Relaxed crystal structures

BaPtTeO6 (P312), relaxed in r2SCANh:
{"group": "P312", "cell": {"a": 5.233, "c": 5.829}, "sites": [["Ba", "1a", 0, 0, 0], ["Pt", "1d", "1/3", "2/3", 0.5], ["Te", "1f", "2/3", "1/3", 0.5], ["O", "6l", 0.3776, 0.0105, 0.6852]]}

Ba8Pt8Te8SeO47 (P1), relaxed in r2SCANh:
{"group": "P1", "cell": {"a": 10.481, "b": 10.536, "c": 11.696, "alpha": 90.98, "beta": 92.03, "gamma": 60.09}, "sites": [["Ba", "1a", 0, 0, 0], ["Ba", "1a", -0.0602, -0.0014, 0.5091], ["Ba", "1a", 0.004, 0.4972, -0.0038], ["Ba", "1a", 0.0017, 0.5029, 0.498], ["Ba", "1a", 0.4875, -0.002, 0.0009], ["Ba", "1a", 0.501, -0.001, 0.4996], ["Ba", "1a", 0.4986, 0.5045, -0.0012], ["Ba", "1a", 0.505, 0.4984, 0.4982], ["Pt", "1a", 0.8382, 0.3381, 0.2437], ["Pt", "1a", 0.824, 0.3286, 0.7473], ["Pt", "1a", 0.8415, 0.8344, 0.2492], ["Pt", "1a", 0.8187, 0.8337, 0.755], ["Pt", "1a", 0.3433, 0.3337, 0.243], ["Pt", "1a", 0.3175, 0.3395, 0.7491], ["Pt", "1a", 0.3434, 0.8247, 0.2499], ["Pt", "1a", 0.3247, 0.8347, 0.7499], ["Te", "1a", 0.1713, 0.1759, 0.2481], ["Te", "1a", 0.1578, 0.1657, 0.7486], ["Te", "1a", 0.1739, 0.6622, 0.2445], ["Te", "1a", 0.154, 0.6725, 0.7475], ["Te", "1a", 0.6756, 0.1674, 0.2468], ["Te", "1a", 0.6494, 0.1686, 0.7573], ["Te", "1a", 0.6747, 0.668, 0.2415], ["Te", "1a", 0.6588, 0.6611, 0.749], ["Se", "1a", 0.2022, -0.0091, 0.395], ["O", "1a", 0.3242, 0.1908, 0.338], ["O", "1a", 0.0088, 0.332, 0.3306], ["O", "1a", 0.1935, 0.3068, 0.1496], ["O", "1a", 0.31, 0.0045, 0.1636], ["O", "1a", 0.009, 0.1859, 0.1555], ["O", "1a", 0.1813, 0.0055, 0.8439], ["O", "1a", 0.2988, 0.1926, 0.8437], ["O", "1a", -0.0024, 0.31, 0.8389], ["O", "1a", 0.1683, 0.3116, 0.6562], ["O", "1a", 0.3072, 0.0057, 0.6625], ["O", "1a", -0.0058, 0.1765, 0.6569], ["O", "1a", 0.1941, 0.5014, 0.3354], ["O", "1a", 0.3342, 0.6634, 0.3307], ["O", "1a", 0.0213, 0.8034, 0.342], ["O", "1a", 0.1862, 0.8095, 0.1571], ["O", "1a", 0.3084, 0.5063, 0.1461], ["O", "1a", 0.0045, 0.6859, 0.1543], ["O", "1a", 0.1705, 0.5125, 0.8377], ["O", "1a", 0.3033, 0.6856, 0.8399], ["O", "1a", -0.0031, 0.8133, 0.843], ["O", "1a", 0.1658, 0.8191, 0.6577], ["O", "1a", 0.2919, 0.5106, 0.6533], ["O", "1a", -0.0154, 0.6946, 0.6561], ["O", "1a", 0.6994, 0.0078, 0.3455], ["O", "1a", 0.82, 0.1908, 0.3392], ["O", "1a", 0.5166, 0.313, 0.3367], ["O", "1a", 0.6884, 0.3092, 0.1522], ["O", "1a", 0.8196, 0.0052, 0.159], ["O", "1a", 0.5129, 0.1801, 0.1546], ["O", "1a", 0.6725, 0.0061, 0.8499], ["O", "1a", 0.8025, 0.1833, 0.8436], ["O", "1a", 0.492, 0.3178, 0.8442], ["O", "1a", 0.6701, 0.303, 0.6577], ["O", "1a", 0.7834, 0.0064, 0.6647], ["O", "1a", 0.4867, 0.1847, 0.6629], ["O", "1a", 0.689, 0.5087, 0.3325], ["O", "1a", 0.8218, 0.6837, 0.3371], ["O", "1a", 0.5205, 0.8046, 0.3378], ["O", "1a", 0.6879, 0.8167, 0.1554], ["O", "1a", 0.8155, 0.5066, 0.1501], ["O", "1a", 0.5139, 0.6923, 0.1419], ["O", "1a", 0.678, 0.4997, 0.8387], ["O", "1a", 0.8076, 0.6764, 0.8416], ["O", "1a", 0.5026, 0.8041, 0.8431], ["O", "1a", 0.6694, 0.8088, 0.6603], ["O", "1a", 0.7971, 0.501, 0.6533], ["O", "1a", 0.4909, 0.6839, 0.6573]]}

Ba8Pt8WTe7O48 (P312), relaxed in r2SCANh:
{"group": "P312", "cell": {"a": 10.475, "c": 11.626}, "sites": [["Ba", "2g", 0, 0, 0.2506], ["Ba", "6l", 0.5001, 0.002, 0.7507], ["Pt", "1c", "1/3", "2/3", 0], ["Pt", "1d", "1/3", "2/3", 0.5], ["Pt", "3j", 0.8344, 0.1656, 0], ["Pt", "3k", 0.8334, 0.1666, 0.5], ["W", "1e", "2/3", "1/3", 0], ["Te", "1f", "2/3", "1/3", 0.5], ["Te", "3j", 0.1668, 0.8332, 0], ["Te", "3k", 0.1668, 0.8332, 0.5], ["O", "6l", 0.0053, 0.189, 0.4074], ["O", "6l", 0.0054, 0.3163, 0.0925], ["O", "6l", 0.0052, 0.3163, 0.5929], ["O", "6l", 0.0062, 0.1894, 0.9064], ["O", "6l", 0.1833, 0.4948, 0.4072], ["O", "6l", 0.1832, 0.4949, 0.9075], ["O", "6l", 0.5053, 0.1891, 0.4071], ["O", "6l", 0.5053, 0.1931, 0.9076]]}

Ba8Pt8CrTe7O48 (P312), no spin, relaxed in r2SCANh:
{"group": "P312", "cell": {"a": 10.442, "c": 11.604}, "sites": [["Ba", "2g", 0, 0, 0.2499], ["Ba", "6l", 0.5002, 0.005, 0.7521], ["Pt", "1c", "1/3", "2/3", 0], ["Pt", "1d", "1/3", "2/3", 0.5], ["Pt", "3j", 0.8312, 0.1688, 0], ["Pt", "3k", 0.8335, 0.1665, 0.5], ["Cr", "1e", "2/3", "1/3", 0], ["Te", "1f", "2/3", "1/3", 0.5], ["Te", "3j", 0.1663, 0.8337, 0], ["Te", "3k", 0.167, 0.833, 0.5], ["O", "6l", 0.0053, 0.1887, 0.4072], ["O", "6l", 0.0049, 0.317, 0.0931], ["O", "6l", 0.0052, 0.3163, 0.5933], ["O", "6l", 0.0045, 0.1901, 0.9063], ["O", "6l", 0.1826, 0.4949, 0.4069], ["O", "6l", 0.1826, 0.4946, 0.9076], ["O", "6l", 0.5053, 0.1891, 0.4067], ["O", "6l", 0.5125, 0.2001, 0.9119]]}

Ba8Pt7ZrTe8O48 (P312), relaxed in r2SCANh:
{"group": "P312", "cell": {"a": 10.519, "c": 11.598}, "sites": [["Ba", "2g", 0, 0, 0.2481], ["Ba", "6l", 0.0021, 0.5003, 0.2505], ["Pt", "1c", "1/3", "2/3", 0], ["Pt", "3j", 0.8332, 0.1668, 0], ["Pt", "3k", 0.8328, 0.1672, 0.5], ["Zr", "1d", "1/3", "2/3", 0.5], ["Te", "1e", "2/3", "1/3", 0], ["Te", "1f", "2/3", "1/3", 0.5], ["Te", "3j", 0.1667, 0.8333, 0], ["Te", "3k", 0.1635, 0.8365, 0.5], ["O", "6l", 0.0016, 0.1829, 0.408], ["O", "6l", 0.004, 0.3185, 0.5888], ["O", "6l", 0.0053, 0.1897, 0.9073], ["O", "6l", 0.0053, 0.316, 0.0928], ["O", "6l", 0.184, 0.4949, 0.9073], ["O", "6l", 0.1925, 0.4844, 0.3995], ["O", "6l", 0.5053, 0.1888, 0.9073], ["O", "6l", 0.5057, 0.1895, 0.407]]}

Ba7CaPt8Te8O48 (P312), relaxed in r2SCANh:
{"group": "P312", "cell": {"a": 10.458, "c": 11.479}, "sites": [["Ba", "1a", 0, 0, 0], ["Ba", "3j", 0.499, 0.501, 0], ["Ba", "3k", 0.5007, 0.4993, 0.5], ["Ca", "1b", 0, 0, 0.5], ["Pt", "2h", "1/3", "2/3", 0.2526], ["Pt", "6l", 0.332, 0.1653, 0.2542], ["Te", "2i", "2/3", "1/3", 0.2515], ["Te", "6l", 0.1653, 0.3317, 0.7452], ["O", "6l", 0.0045, 0.1836, 0.6495], ["O", "6l", 0.0049, 0.3159, 0.8388], ["O", "6l", 0.0058, 0.1875, 0.1601], ["O", "6l", 0.0055, 0.317, 0.3467], ["O", "6l", 0.1836, 0.4934, 0.1594], ["O", "6l", 0.1837, 0.4944, 0.653], ["O", "6l", 0.5035, 0.1893, 0.1581], ["O", "6l", 0.5054, 0.1902, 0.654]]}

Ba8Pt8Te9O47 (P1), no spin, relaxed in r2SCANh:
{"group": "P1", "cell": {"a": 10.511, "b": 10.548, "c": 11.718, "alpha": 91.22, "beta": 92.66, "gamma": 60.02}, "sites": [["Ba", "1a", 0, 0, 0], ["Ba", "1a", -0.0746, -0.0016, 0.5095], ["Ba", "1a", 0.005, 0.4955, -0.0042], ["Ba", "1a", 0.0056, 0.5031, 0.4966], ["Ba", "1a", 0.484, -0.0032, 0.0014], ["Ba", "1a", 0.5168, -0.0013, 0.4979], ["Ba", "1a", 0.4959, 0.5067, -0.0014], ["Ba", "1a", 0.5119, 0.4977, 0.4962], ["Pt", "1a", 0.8404, 0.3388, 0.2425], ["Pt", "1a", 0.8199, 0.3272, 0.7471], ["Pt", "1a", 0.8444, 0.8343, 0.2483], ["Pt", "1a", 0.8134, 0.8337, 0.7559], ["Pt", "1a", 0.3463, 0.332, 0.2418], ["Pt", "1a", 0.3117, 0.3415, 0.7496], ["Pt", "1a", 0.3458, 0.8215, 0.2487], ["Pt", "1a", 0.3206, 0.8354, 0.7507], ["Te", "1a", 0.1732, 0.1758, 0.2486], ["Te", "1a", 0.1537, 0.1663, 0.7497], ["Te", "1a", 0.1759, 0.66, 0.2434], ["Te", "1a", 0.1485, 0.6746, 0.7469], ["Te", "1a", 0.6782, 0.1681, 0.2445], ["Te", "1a", 0.6434, 0.1694, 0.759], ["Te", "1a", 0.6769, 0.6688, 0.2386], ["Te", "1a", 0.6547, 0.6598, 0.7495], ["Te", "1a", 0.2112, -0.0167, 0.4141], ["O", "1a", 0.3293, 0.1896, 0.3374], ["O", "1a", 0.0102, 0.3351, 0.3289], ["O", "1a", 0.1958, 0.3047, 0.1493], ["O", "1a", 0.3094, 0.0034, 0.1643], ["O", "1a", 0.01, 0.1859, 0.1557], ["O", "1a", 0.1794, 0.0057, 0.8452], ["O", "1a", 0.2934, 0.1959, 0.8455], ["O", "1a", -0.0067, 0.3097, 0.8391], ["O", "1a", 0.1615, 0.3133, 0.6577], ["O", "1a", 0.3046, 0.0068, 0.6657], ["O", "1a", -0.0099, 0.175, 0.6575], ["O", "1a", 0.1975, 0.499, 0.3339], ["O", "1a", 0.3396, 0.6577, 0.3278], ["O", "1a", 0.0256, 0.8013, 0.3418], ["O", "1a", 0.1869, 0.8077, 0.1568], ["O", "1a", 0.3073, 0.5054, 0.1438], ["O", "1a", 0.0049, 0.6854, 0.1539], ["O", "1a", 0.1655, 0.5148, 0.837], ["O", "1a", 0.2989, 0.6865, 0.8396], ["O", "1a", -0.0075, 0.8147, 0.8425], ["O", "1a", 0.1591, 0.8222, 0.6583], ["O", "1a", 0.2844, 0.5124, 0.6526], ["O", "1a", -0.0224, 0.6976, 0.6556], ["O", "1a", 0.7034, 0.0082, 0.3439], ["O", "1a", 0.8225, 0.1914, 0.3381], ["O", "1a", 0.5205, 0.3123, 0.335], ["O", "1a", 0.69, 0.3097, 0.1506], ["O", "1a", 0.822, 0.0053, 0.1585], ["O", "1a", 0.5151, 0.1794, 0.1532], ["O", "1a", 0.6682, 0.0062, 0.8511], ["O", "1a", 0.7991, 0.1821, 0.8436], ["O", "1a", 0.4875, 0.3197, 0.8445], ["O", "1a", 0.665, 0.3013, 0.6579], ["O", "1a", 0.7736, 0.0071, 0.665], ["O", "1a", 0.4798, 0.1859, 0.6646], ["O", "1a", 0.6912, 0.5098, 0.3297], ["O", "1a", 0.8239, 0.6849, 0.336], ["O", "1a", 0.5241, 0.804, 0.3349], ["O", "1a", 0.6904, 0.8178, 0.1541], ["O", "1a", 0.8189, 0.5062, 0.1495], ["O", "1a", 0.5189, 0.6935, 0.1362], ["O", "1a", 0.675, 0.498, 0.8383], ["O", "1a", 0.8049, 0.6748, 0.8417], ["O", "1a", 0.5001, 0.8023, 0.8439], ["O", "1a", 0.6635, 0.8082, 0.6616], ["O", "1a", 0.7907, 0.5003, 0.6528], ["O", "1a", 0.4851, 0.684, 0.6583]]}

Ba7SrPt8Te8O48 (P312), relaxed in r2SCANh:
{"group": "P312", "cell": {"a": 10.462, "c": 11.552}, "sites": [["Ba", "1a", 0, 0, 0], ["Ba", "3j", 0.4995, 0.5005, 0], ["Ba", "3k", 0.5004, 0.4996, 0.5], ["Sr", "1b", 0, 0, 0.5], ["Pt", "2h", "1/3", "2/3", 0.2515], ["Pt", "6l", 0.3326, 0.1659, 0.2523], ["Te", "2i", "2/3", "1/3", 0.2508], ["Te", "6l", 0.1659, 0.3324, 0.7473], ["O", "6l", 0.0049, 0.186, 0.653], ["O", "6l", 0.0051, 0.3161, 0.8405], ["O", "6l", 0.0054, 0.3166, 0.345], ["O", "6l", 0.0055, 0.1881, 0.1589], ["O", "6l", 0.1836, 0.494, 0.1585], ["O", "6l", 0.1837, 0.4946, 0.6549], ["O", "6l", 0.5043, 0.1891, 0.1577], ["O", "6l", 0.5054, 0.1896, 0.6555]]}

Ba8Pt7HfTe8O48 (P312), relaxed in r2SCANh:
{"group": "P312", "cell": {"a": 10.512, "c": 11.602}, "sites": [["Ba", "2g", 0, 0, 0.2483], ["Ba", "6l", 0.0023, 0.5003, 0.2505], ["Pt", "1c", "1/3", "2/3", 0], ["Pt", "3j", 0.8332, 0.1668, 0], ["Pt", "3k", 0.8329, 0.1671, 0.5], ["Hf", "1d", "1/3", "2/3", 0.5], ["Te", "1e", "2/3", "1/3", 0], ["Te", "1f", "2/3", "1/3", 0.5], ["Te", "3j", 0.1667, 0.8333, 0], ["Te", "3k", 0.1639, 0.8361, 0.5], ["O", "6l", 0.002, 0.1835, 0.4079], ["O", "6l", 0.0041, 0.3187, 0.5889], ["O", "6l", 0.0053, 0.1896, 0.9073], ["O", "6l", 0.0053, 0.3161, 0.0928], ["O", "6l", 0.184, 0.4948, 0.9073], ["O", "6l", 0.1932, 0.4859, 0.4], ["O", "6l", 0.5053, 0.1887, 0.9073], ["O", "6l", 0.5056, 0.1894, 0.4071]]}

Ba8Pt8MoTe7O48 (P312), relaxed in r2SCANh:
{"group": "P312", "cell": {"a": 10.475, "c": 11.616}, "sites": [["Ba", "2g", 0, 0, 0.2506], ["Ba", "6l", 0.5003, 0.0025, 0.751], ["Pt", "1c", "1/3", "2/3", 0], ["Pt", "1d", "1/3", "2/3", 0.5], ["Pt", "3j", 0.8344, 0.1656, 0], ["Pt", "3k", 0.8334, 0.1666, 0.5], ["Mo", "1e", "2/3", "1/3", 0], ["Te", "1f", "2/3", "1/3", 0.5], ["Te", "3j", 0.1668, 0.8332, 0], ["Te", "3k", 0.1669, 0.8331, 0.5], ["O", "6l", 0.0053, 0.189, 0.4073], ["O", "6l", 0.0054, 0.3163, 0.0926], ["O", "6l", 0.0052, 0.3162, 0.593], ["O", "6l", 0.0064, 0.1896, 0.9061], ["O", "6l", 0.1833, 0.4949, 0.4071], ["O", "6l", 0.1832, 0.495, 0.9075], ["O", "6l", 0.5053, 0.1891, 0.4071], ["O", "6l", 0.5048, 0.1939, 0.908]]}

Ba8Pt8Te8SO47 (P1), relaxed in r2SCANh:
{"group": "P1", "cell": {"a": 10.468, "b": 10.525, "c": 11.69, "alpha": 90.84, "beta": 91.69, "gamma": 60.11}, "sites": [["Ba", "1a", 0, 0, 0], ["Ba", "1a", -0.0491, -0.001, 0.5091], ["Ba", "1a", 0.0036, 0.4982, -0.0033], ["Ba", "1a", 0.0015, 0.5024, 0.4984], ["Ba", "1a", 0.4906, -0.0016, 0.0006], ["Ba", "1a", 0.4958, -0.0008, 0.4995], ["Ba", "1a", 0.5001, 0.5031, -0.001], ["Ba", "1a", 0.5041, 0.4987, 0.4986], ["Pt", "1a", 0.838, 0.337, 0.2447], ["Pt", "1a", 0.8261, 0.3298, 0.7477], ["Pt", "1a", 0.8404, 0.8343, 0.2497], ["Pt", "1a", 0.822, 0.8337, 0.7541], ["Pt", "1a", 0.3419, 0.3342, 0.2441], ["Pt", "1a", 0.321, 0.3381, 0.749], ["Pt", "1a", 0.3421, 0.8267, 0.2502], ["Pt", "1a", 0.3267, 0.8344, 0.75], ["Te", "1a", 0.1711, 0.1748, 0.2479], ["Te", "1a", 0.1599, 0.1657, 0.7488], ["Te", "1a", 0.1731, 0.6633, 0.2454], ["Te", "1a", 0.1571, 0.671, 0.7479], ["Te", "1a", 0.6744, 0.1669, 0.2479], ["Te", "1a", 0.653, 0.1681, 0.7558], ["Te", "1a", 0.674, 0.6672, 0.243], ["Te", "1a", 0.6608, 0.6623, 0.7489], ["S", "1a", 0.1993, -0.007, 0.3817], ["O", "1a", 0.3222, 0.1903, 0.3384], ["O", "1a", 0.0093, 0.3282, 0.3325], ["O", "1a", 0.1923, 0.308, 0.1504], ["O", "1a", 0.311, 0.0047, 0.1623], ["O", "1a", 0.009, 0.1856, 0.1555], ["O", "1a", 0.1822, 0.0054, 0.8437], ["O", "1a", 0.3019, 0.1906, 0.8432], ["O", "1a", -0.0003, 0.3104, 0.8395], ["O", "1a", 0.1718, 0.3109, 0.6561], ["O", "1a", 0.3079, 0.0054, 0.6614], ["O", "1a", -0.0036, 0.1778, 0.6572], ["O", "1a", 0.1927, 0.5025, 0.3365], ["O", "1a", 0.3311, 0.667, 0.3328], ["O", "1a", 0.0191, 0.8048, 0.3422], ["O", "1a", 0.1862, 0.8102, 0.1572], ["O", "1a", 0.3095, 0.5066, 0.148], ["O", "1a", 0.0049, 0.6859, 0.1549], ["O", "1a", 0.1736, 0.5108, 0.8384], ["O", "1a", 0.3058, 0.6849, 0.8404], ["O", "1a", -0.0006, 0.8124, 0.8431], ["O", "1a", 0.1697, 0.8173, 0.6578], ["O", "1a", 0.2961, 0.5094, 0.6538], ["O", "1a", -0.0111, 0.6926, 0.6564], ["O", "1a", 0.6971, 0.0073, 0.3456], ["O", "1a", 0.8191, 0.1897, 0.3399], ["O", "1a", 0.515, 0.3131, 0.3377], ["O", "1a", 0.6881, 0.3091, 0.1533], ["O", "1a", 0.8184, 0.0051, 0.1591], ["O", "1a", 0.5119, 0.1808, 0.1553], ["O", "1a", 0.6753, 0.006, 0.8486], ["O", "1a", 0.8045, 0.1838, 0.8434], ["O", "1a", 0.495, 0.3165, 0.8437], ["O", "1a", 0.6731, 0.3044, 0.6575], ["O", "1a", 0.7894, 0.0062, 0.6636], ["O", "1a", 0.4906, 0.184, 0.6617], ["O", "1a", 0.6887, 0.5077, 0.3343], ["O", "1a", 0.8208, 0.6831, 0.3379], ["O", "1a", 0.5189, 0.805, 0.339], ["O", "1a", 0.6874, 0.8155, 0.156], ["O", "1a", 0.8152, 0.5061, 0.1511], ["O", "1a", 0.5126, 0.6904, 0.145], ["O", "1a", 0.6795, 0.5011, 0.8391], ["O", "1a", 0.809, 0.6778, 0.8415], ["O", "1a", 0.5039, 0.8055, 0.8429], ["O", "1a", 0.6723, 0.8096, 0.6596], ["O", "1a", 0.8002, 0.5019, 0.6538], ["O", "1a", 0.4938, 0.6841, 0.6572]]}
